Relaxed structures from a DFT study of C on O's site next to Sn on Ga's site in Ga2O3 (C2/m); at a 3-fold site of O and a 6-fold site of Ga

They can include metastable forms, forms that only their symmetry keeps from distorting, and reference structures, such as a clean host or a free molecule. Many lattices were held, and may come from another functional. Learned potentials proposed many of the starting structures, and made any amorphous part.

A supercell with the defect (1 C, 31 Ga, 47 O and 1 Sn atoms, charge +1), relaxed in r2SCAN:
80
Lattice="-7.5171 -1.5199 5.6388 -6.1283 7.5996 -0.0022 -4.7395 -7.5996 -5.6432" pbc="T T T"
O -8.809 -3.029 -5.287
Ga -6.907 -6.048 -4.569
Ga -6.943 -3.025 -4.585
O -5.003 -6.068 -4.322
O -11.145 -1.507 -4.261
Ga -10.167 -3.042 -4.008
Ga -10.148 0.011 -3.986
O -7.287 -7.581 -3.444
O -7.288 -4.533 -3.425
O -7.283 -1.479 -3.397
O -9.69 -6.085 -2.259
O -9.697 -3.059 -2.236
O -3.675 -1.467 -2.191
O -9.716 0.009 -2.198
O -9.725 3.078 -2.237
Ga -6.841 -4.547 -1.653
Ga -12.969 -3.047 -1.664
Ga -12.975 0.004 -1.674
Ga -6.878 -1.563 -1.631
Ga -6.872 1.569 -1.629
O -11.951 -4.55 -1.381
O -11.993 -1.52 -1.359
O -11.987 1.526 -1.382
O -5.809 3.025 -1.364
O -5.844 -3.029 -1.333
Ga -10.035 -7.606 -1.1
Ga -10.05 -4.578 -1.085
Ga -10.108 -1.56 -1.106
Ga -10.107 1.57 -1.1
Ga -3.915 -3.021 -1.047
Ga -3.812 0.008 -0.976
O -6.007 0.001 -0.777
O -8.183 -4.586 -0.358
O -8.265 -1.63 -0.41
O -14.298 -0.005 -0.356
O -8.262 1.627 -0.416
O -8.143 4.564 -0.376
O -14.296 -3.034 -0.349
O -1.969 0.009 -0.341
O -10.226 -6.108 0.32
O -10.246 -3.066 0.343
O -3.996 -1.555 0.337
O -16.352 -1.511 0.324
O -3.992 1.573 0.335
O -10.243 3.063 0.343
O -10.283 -0.002 0.355
C -6.275 -0.005 0.779
Ga -8.359 -3.123 1.039
Ga -14.477 -1.524 1.016
Ga -14.482 1.496 1.037
Ga -8.346 3.109 1.03
Sn -8.346 -0.009 1.052
Ga -8.297 6.089 1.064
O -12.563 -4.543 1.366
O -6.457 -3.074 1.402
O -12.594 -1.525 1.415
O -12.58 1.525 1.375
O -6.439 3.059 1.365
Ga -11.555 -6.053 1.628
Ga -11.564 -3.03 1.65
Ga -5.411 -1.537 1.596
Ga -5.408 1.524 1.594
Ga -11.624 -0.001 1.671
Ga -11.559 3.032 1.664
O -8.745 -4.606 2.215
O -8.772 -1.619 2.249
O -14.794 -0.04 2.24
O -8.769 1.6 2.239
O -8.699 4.582 2.211
O -11.148 -0.036 3.442
O -11.059 3.023 3.432
O -11.081 6.068 3.388
Ga -8.175 -1.556 3.999
Ga -8.204 1.542 3.999
Ga -14.328 3.021 3.967
O -7.193 -0.002 4.061
O -13.324 4.528 4.264
Ga -11.405 1.523 4.6
Ga -11.423 4.554 4.567
O -9.517 1.536 5.291

A supercell with the defect (1 C, 31 Ga, 47 O and 1 Sn atoms, charge +1), relaxed in HSE06:
80
Lattice="-7.5171 -1.5199 5.6388 -6.1283 7.5996 -0.0022 -4.7395 -7.5996 -5.6432" pbc="T T T"
O -8.806 -3.03 -5.276
Ga -6.906 -6.048 -4.564
Ga -6.941 -3.026 -4.584
O -5.001 -6.067 -4.318
O -11.139 -1.508 -4.269
Ga -10.17 -3.042 -4.01
Ga -10.155 0.011 -3.99
O -7.261 -7.58 -3.439
O -7.266 -4.533 -3.421
O -7.254 -1.479 -3.392
O -9.722 -6.087 -2.265
O -9.723 -3.06 -2.237
O -3.7 -1.465 -2.192
O -9.739 0.01 -2.202
O -9.748 3.082 -2.24
Ga -12.962 -3.046 -1.66
Ga -12.966 0.004 -1.669
Ga -6.833 -4.549 -1.648
Ga -6.879 -1.569 -1.626
Ga -6.873 1.574 -1.624
O -11.957 -4.551 -1.374
O -11.993 -1.52 -1.36
O -11.989 1.526 -1.374
O -5.817 3.026 -1.357
O -5.85 -3.03 -1.328
Ga -10.037 -7.605 -1.102
Ga -10.054 -4.579 -1.088
Ga -10.11 -1.561 -1.108
Ga -10.108 1.573 -1.107
Ga -3.918 -3.019 -1.047
Ga -3.8 0.006 -0.977
O -6.02 0.001 -0.771
O -8.186 -4.586 -0.369
O -14.299 -3.033 -0.36
O -8.271 -1.629 -0.42
O -14.301 -0.005 -0.367
O -1.967 0.006 -0.351
O -8.267 1.627 -0.426
O -8.146 4.562 -0.385
O -10.22 -6.107 0.332
O -3.992 -1.551 0.345
O -16.347 -1.511 0.336
O -3.989 1.569 0.342
O -10.243 -3.067 0.358
O -10.276 -0.004 0.37
O -10.24 3.064 0.353
C -6.281 -0.004 0.753
Ga -8.358 -3.124 1.042
Ga -14.474 -1.525 1.02
Sn -8.343 -0.008 1.046
Ga -14.477 1.495 1.039
Ga -8.344 3.111 1.033
Ga -8.294 6.09 1.07
O -12.559 -4.544 1.361
O -6.452 -3.075 1.392
O -12.585 -1.525 1.394
O -12.574 1.521 1.369
O -6.434 3.061 1.357
Ga -11.56 -6.053 1.624
Ga -11.573 -3.031 1.648
Ga -5.422 -1.535 1.587
Ga -5.418 1.521 1.585
Ga -11.628 -0.004 1.671
Ga -11.565 3.031 1.66
O -8.715 -4.607 2.218
O -8.74 -1.612 2.25
O -14.765 -0.042 2.245
O -8.738 1.595 2.239
O -8.674 4.582 2.215
O -11.176 -0.04 3.444
O -11.085 3.02 3.43
O -11.113 6.071 3.382
Ga -8.165 -1.554 4.001
Ga -8.201 1.542 4.002
Ga -14.322 3.023 3.973
O -7.201 0.001 4.092
O -13.327 4.53 4.268
Ga -11.409 1.52 4.601
Ga -11.423 4.553 4.561
O -9.521 1.536 5.282

A supercell with the defect (1 C, 31 Ga, 47 O and 1 Sn atoms, charge +1), relaxed in PBEsol:
80
Lattice="-7.5171 -1.5199 5.6388 -6.1283 7.5996 -0.0022 -4.7395 -7.5996 -5.6432" pbc="T T T"
O -8.809 -3.03 -5.287
Ga -6.906 -6.049 -4.562
Ga -6.941 -3.027 -4.584
O -4.998 -6.068 -4.329
O -11.141 -1.507 -4.258
Ga -10.166 -3.044 -4.007
Ga -10.147 0.011 -3.985
O -7.29 -7.581 -3.442
O -7.293 -4.533 -3.423
O -7.287 -1.479 -3.399
O -9.687 -6.086 -2.263
O -9.69 -3.058 -2.236
O -3.675 -1.467 -2.191
O -9.706 0.01 -2.199
O -9.719 3.078 -2.238
Ga -6.837 -4.548 -1.652
Ga -12.966 -3.047 -1.665
Ga -12.972 0.003 -1.673
Ga -6.885 -1.569 -1.634
Ga -6.879 1.573 -1.632
O -11.953 -4.551 -1.38
O -11.993 -1.52 -1.355
O -11.986 1.525 -1.383
O -5.811 3.024 -1.363
O -5.847 -3.029 -1.33
Ga -10.035 -7.605 -1.104
Ga -10.05 -4.579 -1.091
Ga -10.106 -1.559 -1.107
Ga -10.106 1.569 -1.102
Ga -3.916 -3.02 -1.049
Ga -3.802 0.007 -0.979
O -6.015 0.001 -0.764
O -8.182 -4.589 -0.358
O -14.295 -3.034 -0.35
O -8.265 -1.637 -0.409
O -14.297 -0.005 -0.357
O -8.261 1.634 -0.415
O -8.142 4.566 -0.374
O -1.963 0.01 -0.337
O -10.225 -6.109 0.318
O -10.247 -3.068 0.342
O -3.996 -1.552 0.338
O -16.351 -1.511 0.322
O -3.992 1.571 0.336
O -10.244 3.065 0.342
O -10.281 -0.003 0.353
C -6.273 -0.004 0.754
Ga -8.359 -3.124 1.042
Ga -14.475 -1.524 1.017
Ga -14.478 1.495 1.04
Ga -8.346 3.111 1.034
Sn -8.339 -0.008 1.064
Ga -8.295 6.09 1.069
O -12.561 -4.543 1.367
O -6.457 -3.073 1.406
O -12.592 -1.524 1.419
O -12.576 1.524 1.375
O -6.439 3.059 1.368
Ga -11.555 -6.053 1.628
Ga -11.565 -3.03 1.65
Ga -5.421 -1.531 1.594
Ga -5.417 1.518 1.592
Ga -11.621 -0.001 1.673
Ga -11.559 3.033 1.664
O -8.75 -4.608 2.216
O -14.798 -0.041 2.239
O -8.788 1.608 2.243
O -8.705 4.584 2.213
O -8.789 -1.626 2.254
O -11.143 -0.036 3.444
O -11.055 3.023 3.432
O -11.08 6.07 3.384
Ga -8.173 -1.556 3.998
O -7.194 0 4.04
Ga -8.207 1.543 3.999
Ga -14.327 3.021 3.967
O -13.325 4.529 4.266
Ga -11.406 1.522 4.599
Ga -11.422 4.554 4.561
O -9.516 1.536 5.294

A supercell with the defect (1 C, 31 Ga, 47 O and 1 Sn atoms, charge +1), relaxed in RPBE:
80
Lattice="-7.5171 -1.5199 5.6388 -6.1283 7.5996 -0.0022 -4.7395 -7.5996 -5.6432" pbc="T T T"
O -8.819 -3.029 -5.301
Ga -6.914 -6.049 -4.554
Ga -6.951 -3.025 -4.575
O -5.001 -6.069 -4.329
O -11.149 -1.508 -4.234
Ga -10.161 -3.047 -4.006
Ga -10.139 0.011 -3.981
O -7.337 -7.583 -3.438
O -7.338 -4.532 -3.417
O -7.343 -1.477 -3.395
O -9.632 -6.086 -2.268
O -9.642 -3.058 -2.243
O -3.619 -1.47 -2.196
O -9.661 0.009 -2.202
O -9.673 3.074 -2.243
Ga -6.842 -4.545 -1.654
Ga -12.972 -3.049 -1.667
Ga -12.981 0.002 -1.677
Ga -6.889 -1.563 -1.639
Ga -6.885 1.569 -1.637
O -11.946 -4.554 -1.396
O -11.98 1.525 -1.402
O -5.802 3.02 -1.382
O -5.839 -3.024 -1.343
O -11.992 -1.52 -1.348
Ga -10.027 -7.605 -1.113
Ga -10.041 -4.579 -1.1
Ga -3.904 -3.022 -1.058
Ga -10.099 -1.558 -1.113
Ga -10.099 1.565 -1.105
Ga -3.802 0.01 -0.986
O -6.005 0.001 -0.77
O -8.257 -1.636 -0.395
O -8.253 1.631 -0.4
O -8.129 4.567 -0.362
O -8.172 -4.59 -0.346
O -14.283 -3.033 -0.336
O -14.287 -0.006 -0.342
O -1.953 0.014 -0.327
O -10.24 -6.111 0.301
O -10.261 -3.068 0.328
O -4.003 -1.554 0.329
O -16.366 -1.509 0.305
O -10.288 -0.004 0.342
O -4 1.575 0.327
O -10.256 3.065 0.33
C -6.274 -0.005 0.767
Ga -8.37 -3.122 1.049
Ga -14.485 -1.523 1.023
Ga -14.491 1.496 1.047
Ga -8.354 3.108 1.042
Sn -8.34 -0.01 1.075
Ga -8.302 6.088 1.073
O -12.569 -4.541 1.386
O -6.468 -3.069 1.426
O -12.585 1.526 1.387
O -6.447 3.054 1.384
O -12.61 -1.521 1.48
Ga -11.55 -6.051 1.631
Ga -5.414 -1.528 1.6
Ga -5.411 1.513 1.599
Ga -11.558 -3.028 1.654
Ga -11.613 0.003 1.676
Ga -11.556 3.037 1.667
O -8.803 -4.607 2.222
O -14.858 -0.04 2.243
O -8.835 1.603 2.246
O -8.751 4.583 2.219
O -8.838 -1.625 2.256
O -11.083 -0.031 3.436
O -11.008 3.027 3.425
O -11.025 6.07 3.379
Ga -8.181 -1.556 3.992
O -7.179 -0.002 3.977
Ga -8.211 1.54 3.992
Ga -14.331 3.019 3.962
O -13.32 4.529 4.256
Ga -11.394 1.524 4.59
Ga -11.413 4.557 4.553
O -9.501 1.536 5.306
